Relaxed structures from a DFT study of atomic Si adsorbed on Mo(110) precovered with 10.7 O per nm²

They can include metastable forms and reference structures, such as a clean host or a free molecule. Learned potentials proposed many of the starting structures, and made any amorphous part.

A slab (Mo64O12Si), relaxed in rev-vdW-DF2 with the first 32 atoms held:
77
Lattice="10.9074 0 0 -3.6358 10.2836 0 0 0 22.5" pbc="T T F"
Mo 0 0 6
Mo 2.727 0 6
Mo 5.454 0 6
Mo 8.181 0 6
Mo -0.909 2.571 6
Mo 1.818 2.571 6
Mo 4.545 2.571 6
Mo 7.272 2.571 6
Mo -1.818 5.142 6
Mo 0.909 5.142 6
Mo 3.636 5.142 6
Mo 6.363 5.142 6
Mo -2.727 7.713 6
Mo 0 7.713 6
Mo 2.727 7.713 6
Mo 5.454 7.713 6
Mo 0.909 1.285 8.226
Mo 3.636 1.285 8.226
Mo 6.363 1.285 8.226
Mo 9.089 1.285 8.226
Mo 0 3.856 8.226
Mo 2.727 3.856 8.226
Mo 5.454 3.856 8.226
Mo 8.181 3.856 8.226
Mo -0.909 6.427 8.226
Mo 1.818 6.427 8.226
Mo 4.545 6.427 8.226
Mo 7.272 6.427 8.226
Mo -1.818 8.998 8.226
Mo 0.909 8.998 8.226
Mo 3.636 8.998 8.226
Mo 6.363 8.998 8.226
Mo 3.617 5.139 10.435
Mo 5.461 7.7 10.432
Mo 5.511 0.013 10.45
Mo -0.899 2.552 10.477
Mo 1.814 2.56 10.471
Mo 4.558 2.563 10.471
Mo 7.293 2.565 10.465
Mo -1.809 5.124 10.464
Mo 6.363 5.127 10.451
Mo 0.9 5.157 10.534
Mo -2.692 7.674 10.46
Mo 0.065 7.689 10.45
Mo 2.755 7.697 10.471
Mo -3.594 10.263 10.451
Mo -0.862 10.252 10.486
Mo 4.589 10.258 10.492
Mo 4.454 6.314 12.63
Mo 7.164 6.393 12.625
Mo -1.554 8.907 12.619
Mo 1.293 9.118 12.643
Mo 1.036 1.199 12.713
Mo 3.729 1.245 12.741
Mo 9.208 1.24 12.729
Mo 6.514 1.272 12.725
Mo -0.017 3.726 12.742
Mo 5.431 3.747 12.658
Mo 2.702 3.752 12.656
Mo 8.125 3.8 12.735
Mo -1.092 6.251 12.739
Mo 6.589 8.982 12.663
Mo 3.9 8.953 12.782
Mo 1.562 6.542 12.93
O 0.045 7.803 13.627
O 2.975 5.485 13.761
O 2.373 0.202 13.862
O 7.792 0.297 13.92
O 10.553 0.281 13.897
O 5.105 0.364 13.927
O 1.325 2.831 13.911
O 4.057 2.919 13.882
O 6.723 2.926 13.936
O 9.464 2.86 13.926
O 0.238 5.332 13.941
O 8.38 5.475 13.928
Si 5.556 7.577 14.428

A slab (Mo64O12Si), relaxed in rev-vdW-DF2 with the first 32 atoms held:
77
Lattice="10.9074 0 0 -3.6358 10.2836 0 0 0 22.5" pbc="T T F"
Mo 0 0 6
Mo 2.727 0 6
Mo 5.454 0 6
Mo 8.181 0 6
Mo -0.909 2.571 6
Mo 1.818 2.571 6
Mo 4.545 2.571 6
Mo 7.272 2.571 6
Mo -1.818 5.142 6
Mo 0.909 5.142 6
Mo 3.636 5.142 6
Mo 6.363 5.142 6
Mo -2.727 7.713 6
Mo 0 7.713 6
Mo 2.727 7.713 6
Mo 5.454 7.713 6
Mo 0.909 1.285 8.226
Mo 3.636 1.285 8.226
Mo 6.363 1.285 8.226
Mo 9.089 1.285 8.226
Mo 0 3.856 8.226
Mo 2.727 3.856 8.226
Mo 5.454 3.856 8.226
Mo 8.181 3.856 8.226
Mo -0.909 6.427 8.226
Mo 1.818 6.427 8.226
Mo 4.545 6.427 8.226
Mo 7.272 6.427 8.226
Mo -1.818 8.998 8.226
Mo 0.909 8.998 8.226
Mo 3.636 8.998 8.226
Mo 6.363 8.998 8.226
Mo 7.257 2.58 10.444
Mo -0.018 7.726 10.445
Mo 2.697 0.024 10.454
Mo 5.456 0.015 10.456
Mo 8.179 0.007 10.469
Mo 10.869 0.027 10.468
Mo 1.787 2.594 10.473
Mo 4.519 2.592 10.468
Mo 9.991 2.569 10.468
Mo 9.077 5.136 10.455
Mo 0.883 5.169 10.496
Mo 3.593 5.171 10.505
Mo 6.334 5.158 10.468
Mo 2.693 7.728 10.497
Mo 5.421 7.734 10.473
Mo 8.147 7.731 10.455
Mo 6.306 1.34 12.645
Mo 3.589 1.418 12.646
Mo 8.11 3.891 12.646
Mo 7.131 6.426 12.645
Mo -1.838 9.014 12.605
Mo 0.898 1.298 12.745
Mo 9.003 1.346 12.725
Mo -0.076 3.896 12.712
Mo 5.417 3.882 12.744
Mo 2.638 3.951 12.73
Mo -1.073 6.449 12.678
Mo 4.425 6.478 12.73
Mo 6.347 9.003 12.745
Mo 0.832 9.144 12.679
Mo 3.573 9.056 12.712
Mo 1.619 6.567 12.845
O -0.497 2.238 13.879
O 2.303 2.239 13.892
O 5.02 2.236 13.876
O -1.448 4.816 13.86
O 4.068 4.836 13.902
O 6.836 4.804 13.877
O 1.316 4.872 13.912
O 3.118 7.418 13.912
O 5.929 7.365 13.892
O -3.099 9.904 13.877
O 2.248 10.044 13.86
O 4.996 10.005 13.879
Si -0.244 7.883 14.488

A slab (Mo64O12Si), relaxed in rev-vdW-DF2 with the first 32 atoms held:
77
Lattice="10.9074 0 0 -3.6358 10.2836 0 0 0 22.5" pbc="T T F"
Mo 0 0 6
Mo 2.727 0 6
Mo 5.454 0 6
Mo 8.181 0 6
Mo -0.909 2.571 6
Mo 1.818 2.571 6
Mo 4.545 2.571 6
Mo 7.272 2.571 6
Mo -1.818 5.142 6
Mo 0.909 5.142 6
Mo 3.636 5.142 6
Mo 6.363 5.142 6
Mo -2.727 7.713 6
Mo 0 7.713 6
Mo 2.727 7.713 6
Mo 5.454 7.713 6
Mo 0.909 1.285 8.226
Mo 3.636 1.285 8.226
Mo 6.363 1.285 8.226
Mo 9.089 1.285 8.226
Mo 0 3.856 8.226
Mo 2.727 3.856 8.226
Mo 5.454 3.856 8.226
Mo 8.181 3.856 8.226
Mo -0.909 6.427 8.226
Mo 1.818 6.427 8.226
Mo 4.545 6.427 8.226
Mo 7.272 6.427 8.226
Mo -1.818 8.998 8.226
Mo 0.909 8.998 8.226
Mo 3.636 8.998 8.226
Mo 6.363 8.998 8.226
Mo 8.212 0.024 10.405
Mo -0.886 2.56 10.446
Mo 7.289 2.577 10.423
Mo -1.819 5.145 10.45
Mo 1.846 2.527 10.467
Mo 4.57 2.555 10.501
Mo 0.919 5.118 10.468
Mo 6.365 5.136 10.491
Mo -2.721 7.707 10.479
Mo 0.028 7.694 10.478
Mo 2.771 7.702 10.464
Mo 5.472 7.69 10.456
Mo -0.875 10.247 10.494
Mo -3.606 10.254 10.464
Mo 1.837 10.273 10.456
Mo 3.673 5.123 10.555
Mo 9.107 1.333 12.607
Mo 3.81 9.054 12.569
Mo 3.727 1.127 12.746
Mo 6.452 1.189 12.663
Mo 0.951 1.27 12.734
Mo 2.812 3.674 12.732
Mo 0.099 3.818 12.657
Mo 8.304 3.885 12.655
Mo 1.797 6.189 12.719
Mo -0.871 6.391 12.707
Mo 7.247 6.455 12.717
Mo 1.041 8.806 12.709
Mo -1.718 8.944 12.739
Mo 6.397 9.059 12.674
Mo 5.638 3.725 12.791
Mo 4.42 6.515 12.892
O 2.839 7.731 13.703
O 5.797 5.494 13.841
O 5.142 0.146 13.86
O 2.285 0.299 13.915
O 10.365 0.411 13.864
O 4.152 2.783 13.889
O 1.313 2.879 13.922
O 3.125 5.267 13.916
O 0.394 5.385 13.917
O 8.6 5.495 13.87
O -0.396 8.007 13.921
O 7.659 8.119 13.878
Si 7.503 2.46 14.5

A slab (Mo64O12Si), relaxed in rev-vdW-DF2 with the first 32 atoms held:
77
Lattice="10.9074 0 0 -3.6358 10.2836 0 0 0 22.5" pbc="T T F"
Mo 0 0 6
Mo 2.727 0 6
Mo 5.454 0 6
Mo 8.181 0 6
Mo -0.909 2.571 6
Mo 1.818 2.571 6
Mo 4.545 2.571 6
Mo 7.272 2.571 6
Mo -1.818 5.142 6
Mo 0.909 5.142 6
Mo 3.636 5.142 6
Mo 6.363 5.142 6
Mo -2.727 7.713 6
Mo 0 7.713 6
Mo 2.727 7.713 6
Mo 5.454 7.713 6
Mo 0.909 1.285 8.226
Mo 3.636 1.285 8.226
Mo 6.363 1.285 8.226
Mo 9.089 1.285 8.226
Mo 0 3.856 8.226
Mo 2.727 3.856 8.226
Mo 5.454 3.856 8.226
Mo 8.181 3.856 8.226
Mo -0.909 6.427 8.226
Mo 1.818 6.427 8.226
Mo 4.545 6.427 8.226
Mo 7.272 6.427 8.226
Mo -1.818 8.998 8.226
Mo 0.909 8.998 8.226
Mo 3.636 8.998 8.226
Mo 6.363 8.998 8.226
Mo -0.876 2.553 10.449
Mo 7.293 2.565 10.431
Mo -1.808 5.144 10.446
Mo 2.749 7.69 10.448
Mo 1.819 10.274 10.433
Mo 1.859 2.539 10.485
Mo 4.583 2.55 10.503
Mo 0.933 5.127 10.48
Mo 3.69 5.102 10.502
Mo 6.382 5.125 10.501
Mo -2.724 7.711 10.487
Mo 0.009 7.702 10.455
Mo 5.484 7.691 10.465
Mo -3.607 10.261 10.47
Mo -0.889 10.266 10.494
Mo 4.567 10.264 10.458
Mo 9.107 1.301 12.614
Mo 8.352 3.863 12.647
Mo 3.662 8.902 12.563
Mo 3.722 1.185 12.742
Mo 6.439 1.151 12.658
Mo 2.855 3.747 12.732
Mo 0.138 3.857 12.657
Mo 1.886 6.335 12.659
Mo -0.838 6.399 12.701
Mo 4.574 6.386 12.749
Mo 7.341 6.403 12.729
Mo -1.757 8.941 12.732
Mo 0.984 8.859 12.688
Mo 6.368 9.011 12.747
Mo 0.934 1.275 12.753
Mo 5.667 3.741 12.85
O 5.146 0.137 13.867
O 2.282 0.307 13.896
O 10.363 0.41 13.887
O 4.165 2.832 13.908
O 1.351 2.909 13.905
O 3.176 5.442 13.887
O 5.92 5.447 13.91
O 0.502 5.457 13.864
O 8.692 5.455 13.889
O -0.394 8.007 13.908
O 4.884 8.099 13.878
O 7.704 8.075 13.9
Si 7.505 2.436 14.473

A slab (Mo64O12Si), relaxed in rev-vdW-DF2 with the first 32 atoms held:
77
Lattice="10.9074 0 0 -3.6358 10.2836 0 0 0 22.5" pbc="T T F"
Mo 0 0 6
Mo 2.727 0 6
Mo 5.454 0 6
Mo 8.181 0 6
Mo -0.909 2.571 6
Mo 1.818 2.571 6
Mo 4.545 2.571 6
Mo 7.272 2.571 6
Mo -1.818 5.142 6
Mo 0.909 5.142 6
Mo 3.636 5.142 6
Mo 6.363 5.142 6
Mo -2.727 7.713 6
Mo 0 7.713 6
Mo 2.727 7.713 6
Mo 5.454 7.713 6
Mo 0.909 1.285 8.226
Mo 3.636 1.285 8.226
Mo 6.363 1.285 8.226
Mo 9.089 1.285 8.226
Mo 0 3.856 8.226
Mo 2.727 3.856 8.226
Mo 5.454 3.856 8.226
Mo 8.181 3.856 8.226
Mo -0.909 6.427 8.226
Mo 1.818 6.427 8.226
Mo 4.545 6.427 8.226
Mo 7.272 6.427 8.226
Mo -1.818 8.998 8.226
Mo 0.909 8.998 8.226
Mo 3.636 8.998 8.226
Mo 6.363 8.998 8.226
Mo 3.644 5.124 10.447
Mo 5.476 7.695 10.428
Mo -3.621 10.277 10.445
Mo 4.578 2.549 10.484
Mo -0.901 2.566 10.489
Mo 1.833 2.561 10.474
Mo 7.299 2.55 10.464
Mo -1.8 5.127 10.463
Mo 0.91 5.132 10.486
Mo 6.392 5.128 10.451
Mo -2.707 7.701 10.462
Mo 0.024 7.693 10.475
Mo 2.76 7.694 10.497
Mo 1.876 10.248 10.498
Mo -0.883 10.272 10.476
Mo 4.58 10.256 10.465
Mo 5.487 3.708 12.647
Mo 7.26 6.443 12.616
Mo 6.543 1.142 12.745
Mo 3.764 1.197 12.728
Mo 1.025 1.294 12.701
Mo 9.177 1.282 12.658
Mo 0.057 3.845 12.735
Mo 2.78 3.763 12.714
Mo 8.169 3.868 12.744
Mo 4.605 6.244 12.659
Mo 1.869 6.326 12.723
Mo 1.017 8.919 12.735
Mo -1.679 9.037 12.65
Mo 6.481 9.042 12.68
Mo -0.919 6.446 12.752
Mo 3.8 8.819 12.762
O 2.32 0.337 13.89
O 5.125 0.261 13.901
O 10.495 0.37 13.862
O 4.134 2.844 13.883
O 6.81 2.816 13.874
O 1.374 2.909 13.926
O 9.517 2.9 13.864
O 3.204 5.388 13.893
O 0.417 5.489 13.908
O 8.518 5.546 13.884
O 2.351 8 13.893
O -0.472 8.075 13.904
Si 5.603 7.607 14.462

A slab (Mo64O12), relaxed in rev-vdW-DF2 with the first 32 atoms held:
76
Lattice="10.9074 0 0 -3.6358 10.2836 0 0 0 22.5" pbc="T T F"
Mo 0 0 6
Mo 2.727 0 6
Mo 5.454 0 6
Mo 8.181 0 6
Mo -0.909 2.571 6
Mo 1.818 2.571 6
Mo 4.545 2.571 6
Mo 7.272 2.571 6
Mo -1.818 5.142 6
Mo 0.909 5.142 6
Mo 3.636 5.142 6
Mo 6.363 5.142 6
Mo -2.727 7.713 6
Mo 0 7.713 6
Mo 2.727 7.713 6
Mo 5.454 7.713 6
Mo 0.909 1.285 8.226
Mo 3.636 1.285 8.226
Mo 6.363 1.285 8.226
Mo 9.089 1.285 8.226
Mo 0 3.856 8.226
Mo 2.727 3.856 8.226
Mo 5.454 3.856 8.226
Mo 8.181 3.856 8.226
Mo -0.909 6.427 8.226
Mo 1.818 6.427 8.226
Mo 4.545 6.427 8.226
Mo 7.272 6.427 8.226
Mo -1.818 8.998 8.226
Mo 0.909 8.998 8.226
Mo 3.636 8.998 8.226
Mo 6.363 8.998 8.226
Mo 7.298 2.573 10.406
Mo 1.832 10.282 10.446
Mo -0.881 2.547 10.456
Mo 1.864 2.531 10.494
Mo 4.586 2.548 10.483
Mo -1.81 5.131 10.466
Mo 0.927 5.122 10.485
Mo 3.681 5.108 10.495
Mo 6.382 5.134 10.478
Mo -2.726 7.707 10.488
Mo 0.004 7.698 10.459
Mo 2.747 7.699 10.46
Mo 5.48 7.697 10.472
Mo -3.602 10.257 10.47
Mo -0.882 10.263 10.495
Mo 4.564 10.276 10.469
Mo 9.115 1.31 12.583
Mo 8.321 3.822 12.64
Mo 3.648 8.943 12.576
Mo 6.485 1.245 12.653
Mo 2.876 3.726 12.733
Mo 0.13 3.835 12.665
Mo 5.652 3.779 12.704
Mo 1.88 6.317 12.658
Mo -0.846 6.376 12.723
Mo 4.568 6.404 12.748
Mo 7.346 6.397 12.736
Mo 0.968 8.827 12.701
Mo -1.758 8.931 12.735
Mo 3.753 1.148 12.756
Mo 0.96 1.267 12.753
Mo 6.359 8.996 12.752
O 5.355 0.085 13.825
O 2.313 0.303 13.905
O 10.35 0.424 13.866
O 4.251 2.8 13.867
O 1.378 2.906 13.902
O 0.499 5.437 13.873
O 3.179 5.433 13.879
O 5.933 5.412 13.876
O 8.676 5.36 13.885
O -0.4 7.99 13.923
O 4.871 8.098 13.889
O 7.696 8.058 13.909
